Relaxed point defects in Ba4HfTi3O12 (I4mm)

Each is one defect in a periodic cell, named by the atoms that it adds and removes. Nearby atoms may have rearranged, and its site needn't be the most stable one. Unless it was free, the lattice is the bulk crystal's, which may come from another functional.

V in place of one Ti atom (Ba16Hf4O48Ti11V, charge -1, atomic moments summing to 1.8 μB), loosely relaxed in r2SCAN:
80
Lattice="-8.0614 8.0614 0 8.0614 8.0614 0 0 8.0614 -8.185" pbc="T T T"
O -0.012 8.062 -8.172
Ba -1.988 10.068 -8.181
Ba -6.041 14.122 -8.169
Ba -1.983 14.106 -8.174
Ba 2.019 14.126 -8.183
O -0.014 16.124 -8.154
Ba -6.039 18.124 -8.17
Ba -1.987 18.142 -8.175
Ba -1.986 22.179 -8.18
O -4.045 12.093 -8.079
O -0.007 12.08 -8.06
O 4.015 12.092 -8.079
O -4.03 16.122 -8.062
O 4.02 16.122 -8.058
O -0.007 20.164 -8.061
Ti 0.096 12.093 -6.197
Ti -4.02 16.125 -6.214
Ti 4.04 16.125 -6.217
Ti 0.096 20.153 -6.197
O -2.079 8.061 -6.071
Hf 0.005 8.061 -6.089
O 2.062 8.061 -6.073
O -4.047 10.076 -6.078
O -0.028 10.133 -6.069
O 4.016 10.076 -6.08
O -6.099 12.092 -6.085
Ti -3.939 12.094 -6.111
O -2.078 12.092 -6.084
O 1.963 12.091 -6.085
Ti 4.123 12.095 -6.111
O 5.984 12.092 -6.085
O -4.045 14.106 -6.08
O -0.027 14.052 -6.072
O 4.015 14.107 -6.078
O 8.033 14.051 -6.069
O -2.078 16.123 -6.07
Hf 0.005 16.122 -6.101
O 2.061 16.123 -6.068
O -0.027 18.193 -6.073
Ba -1.992 6.035 -4.066
Ba 2.023 6.053 -4.06
Ba -6.034 10.078 -4.065
Ba -1.995 10.089 -4.065
Ba 2.027 10.071 -4.059
Ba 6.066 10.083 -4.057
O -4.045 12.09 -4.082
O 4.016 12.095 -4.082
Ba -1.992 14.102 -4.058
Ba 2.025 14.107 -4.066
O -0.009 4.013 -3.995
O -4.028 8.06 -3.964
O -0.015 8.063 -4.024
O 4.02 8.06 -3.978
O -0.009 12.109 -3.995
O -0.013 16.124 -4.001
Ti 0.006 4.067 -2.119
Ti -3.942 8.062 -2.116
Ti 4.073 8.062 -2.123
Ti 0.006 12.055 -2.119
O -0.014 1.977 -1.989
O -1.973 4.013 -1.979
O 1.966 3.997 -1.979
O 0.006 5.946 -1.992
O -4.039 6.102 -1.968
O 4.012 6.088 -1.974
O -6.084 8.061 -1.992
O -2.057 8.061 -1.993
V 0.054 8.062 -2.006
O 2.013 8.061 -1.992
O 5.978 8.061 -1.993
O -4.039 10.02 -1.967
O 4.012 10.034 -1.974
O 0.007 10.177 -1.993
Hf -4.028 12.09 -2.01
O -1.973 12.11 -1.98
O 1.967 12.125 -1.98
Hf 4.033 12.093 -2.01
O -0.015 14.147 -1.989
Ti 0.083 16.122 -2.01
Ba 2.023 10.06 0

V in place of one Ti atom (Ba16Hf4O48Ti11V, charge -3, atomic moments summing to 3.5 μB), loosely relaxed in r2SCAN:
80
Lattice="-8.0614 8.0614 0 8.0614 8.0614 0 0 8.0614 -8.185" pbc="T T T"
Ba -1.998 10.065 -8.169
Ba 2.008 10.067 -8.17
Ba -6.05 14.117 -8.171
Ba -1.996 14.12 -8.159
Ba 2.008 14.123 -8.163
Ba 6.061 14.119 -8.171
O -8.054 16.122 -8.184
Ba -1.994 18.126 -8.157
Ba 2.006 18.123 -8.16
O -4.037 12.092 -8.087
O -0.007 12.096 -8.078
O 4.024 12.09 -8.087
O -4.028 16.123 -8.07
O -0.002 16.123 -8.114
O 4.029 16.123 -8.078
O -0.007 20.15 -8.078
Ti 0.033 12.094 -6.187
Ti -4.028 16.124 -6.195
Ti 4.03 16.125 -6.188
Ti 0.033 20.152 -6.187
Hf -0.001 8.062 -6.081
O -4.029 10.073 -6.082
O -0.001 10.127 -6.093
O 4.033 10.074 -6.081
O -6.073 12.092 -6.085
Ti -3.998 12.096 -6.104
O -2.03 12.093 -6.085
O 1.989 12.093 -6.085
Ti 4.063 12.092 -6.103
O 6.032 12.092 -6.085
O -4.029 14.108 -6.081
O -0.002 14.059 -6.065
O 4.032 14.11 -6.082
O -5.994 16.122 -6.089
O -2.062 16.122 -6.059
Hf 0.001 16.124 -6.094
O 2.062 16.122 -6.07
O 6.002 16.122 -6.097
O -0.002 18.187 -6.065
O -0.001 22.119 -6.092
Ba -1.998 6.056 -4.078
Ba 2.011 6.061 -4.071
O 0.001 8.061 -4.062
Ba -6.05 10.074 -4.06
Ba -1.995 10.067 -4.079
Ba 2.009 10.062 -4.073
Ba 6.058 10.067 -4.055
O -4.036 12.091 -4.079
O 4.025 12.091 -4.079
Ba -2.006 14.117 -4.053
Ba 2.015 14.11 -4.057
O -0.007 4.03 -3.998
O -4.035 8.062 -4.001
O 4.034 8.062 -3.987
O -0.007 12.093 -3.999
O 0.002 16.122 -3.989
Ti 0.004 4.078 -2.097
Ti -3.978 8.061 -2.112
Ti 3.985 8.061 -2.094
Ti 0.004 12.047 -2.097
O 0.002 2.001 -1.994
O -1.975 4.027 -1.983
O 1.974 4.025 -1.983
O 0 5.974 -2
O -4.039 6.091 -1.978
O 4.04 6.086 -1.976
O -6.067 8.061 -1.993
O -2.094 8.062 -2.001
V 0 8.062 -1.995
O 2.093 8.062 -1.994
O 6.063 8.061 -1.99
O -4.04 10.032 -1.978
O 4.041 10.037 -1.976
O 0 10.15 -2
Hf -4.029 12.093 -2.004
O -1.975 12.094 -1.983
O 1.974 12.096 -1.984
Hf 4.033 12.094 -2.004
O 0.002 14.12 -1.994
Ti 0.007 16.124 -2.002

V in place of one Ti atom (Ba16Hf4O48Ti11V, charge -2, atomic moments summing to 2.7 μB), loosely relaxed in r2SCAN:
80
Lattice="-8.0614 8.0614 0 8.0614 8.0614 0 0 8.0614 -8.185" pbc="T T T"
O 0.004 8.061 -8.181
Ba -6.045 14.117 -8.181
Ba -1.983 14.12 -8.174
Ba 2.014 14.13 -8.181
Ba -6.047 18.128 -8.18
Ba -1.982 18.126 -8.173
Ba 2.013 18.116 -8.18
O -4.043 12.093 -8.08
O -0.01 12.096 -8.065
O 4.018 12.09 -8.079
O -4.028 16.123 -8.058
O -0.001 16.123 -8.108
O 4.03 16.123 -8.056
O -0.01 20.15 -8.064
Ti 0.095 12.094 -6.188
Ti -4.021 16.125 -6.199
Ti 4.036 16.125 -6.188
Ti 0.096 20.152 -6.188
Hf 0.001 8.062 -6.08
O -4.047 10.082 -6.079
O -0.026 10.135 -6.09
O 4.015 10.08 -6.081
O -6.097 12.092 -6.082
Ti -3.941 12.093 -6.108
O -2.079 12.092 -6.082
O 1.964 12.092 -6.082
Ti 4.12 12.095 -6.108
O 5.982 12.092 -6.082
O 8.035 14.049 -6.09
O -4.047 14.102 -6.081
O -0.029 14.051 -6.063
O 4.014 14.1 -6.079
O -5.991 16.122 -6.091
O -2.08 16.122 -6.062
Hf 0.005 16.123 -6.093
O 2.065 16.122 -6.067
O 5.986 16.122 -6.091
O -0.029 18.195 -6.063
Ba -1.991 6.059 -4.065
Ba 2.015 6.067 -4.059
O 0.002 8.061 -4.067
Ba -6.044 10.073 -4.052
Ba -1.989 10.064 -4.066
Ba 2.014 10.056 -4.06
O -4.043 12.092 -4.083
O 4.019 12.091 -4.083
Ba 2.019 14.111 -4.051
O -0.011 4.03 -4.005
O -4.034 8.062 -4.001
O 4.034 8.062 -3.993
Ba 6.063 10.063 -4.041
O -0.011 12.094 -4.005
Ba -2.001 14.122 -4.04
O -0.002 16.122 -3.992
Ti 0.006 4.077 -2.106
Ti -3.968 8.062 -2.12
Ti 4.002 8.062 -2.108
Ti 0.006 12.047 -2.107
O 0 2 -1.996
O -1.974 4.028 -1.982
O 1.972 4.021 -1.983
O 0.002 5.971 -2.002
O -4.04 6.094 -1.974
O 4.039 6.085 -1.974
O -6.076 8.061 -1.992
O -2.092 8.062 -2.002
V 0.007 8.062 -1.996
O 2.1 8.062 -1.994
O 6.046 8.061 -1.988
O -4.041 10.029 -1.974
O 4.04 10.039 -1.974
O 0.003 10.152 -2.002
Hf -4.029 12.092 -2.009
O -1.975 12.094 -1.982
O 1.972 12.1 -1.983
Hf 4.032 12.093 -2.009
O 0 14.122 -1.996
Ti 0.024 16.124 -2.003
Ba -1.989 2 -0.001
Ba -1.99 14.123 -0.002

V in place of one Ti atom (Ba16Hf4O48Ti11V, atomic moments summing to 0.9 μB), loosely relaxed in r2SCAN:
80
Lattice="-8.0614 8.0614 0 8.0614 8.0614 0 0 8.0614 -8.185" pbc="T T T"
Ba -2.001 10.066 -8.167
Ba -6.034 14.115 -8.164
Ba -2 14.118 -8.168
Ba 6.064 14.109 -8.168
O -0.016 16.118 -8.176
O 8.046 16.124 -8.176
Ba -1.996 18.137 -8.168
Ba 2.027 18.131 -8.164
Ba 2.025 10.074 -8.146
O -4.037 12.09 -8.079
O 4.004 12.091 -8.079
Ba 2.025 14.11 -8.147
O -4.043 16.121 -8.063
O 4.018 16.122 -8.063
O -0.012 20.152 -8.071
O -0.041 12.09 -7.97
V 0.067 12.091 -6.223
Ti -4.026 16.125 -6.216
Ti 4.035 16.126 -6.216
Ti 0.09 20.153 -6.225
O 2.065 8.043 -6.07
O -2.076 8.063 -6.071
Hf 0.002 8.068 -6.101
O -4.039 10.08 -6.081
O 0.007 10.12 -6.056
O 4.023 10.068 -6.081
Ti -3.929 12.095 -6.112
O -2.057 12.091 -6.074
O 1.961 12.091 -6.06
Ti 4.105 12.095 -6.109
O 5.978 12.091 -6.087
O -4.039 14.099 -6.082
O 0.008 14.062 -6.056
O 4.022 14.111 -6.08
O 8.034 14.05 -6.066
O -2.076 16.117 -6.071
Hf 0.002 16.114 -6.101
O 2.065 16.137 -6.07
O -0.028 18.193 -6.066
O 1.961 20.152 -6.09
Ba -2.011 6.046 -4.08
Ba -6.019 10.074 -4.083
Ba -1.997 10.085 -4.077
Ba 2.033 10.086 -4.089
Ba 6.051 10.077 -4.081
O -4.049 12.091 -4.081
O 4.021 12.091 -4.078
Ba -6.019 14.11 -4.083
Ba -1.998 14.1 -4.076
Ba 2.034 14.099 -4.089
O -0.014 4.03 -3.988
O -4.041 8.062 -3.968
O -0.015 8.05 -3.984
O 4.02 8.058 -3.968
O -0.019 12.092 -3.977
O -0.015 16.13 -3.984
Ti 0.002 4.035 -2.17
Ti -3.941 8.062 -2.12
Ti 4.12 8.058 -2.12
Ti 0.007 12.099 -2.13
O -0.018 2.026 -1.979
O -1.968 4.027 -1.972
O 1.937 4.028 -1.963
O -0.018 6.025 -1.979
O -4.06 6.098 -1.967
O 3.998 6.097 -1.969
O -2.074 8.059 -1.99
Ti 0.092 8.07 -2.019
O 1.952 8.056 -1.988
O 5.988 8.06 -1.99
O -4.063 10.023 -1.969
O 4.002 10.021 -1.967
O -0.016 10.067 -1.992
Hf -4.032 12.091 -2.007
O -1.977 12.09 -1.977
O 1.949 12.09 -1.981
Hf 4.033 12.091 -2.009
O -0.016 14.108 -1.992
Ti 0.093 16.126 -2.019
O 1.951 16.125 -1.988
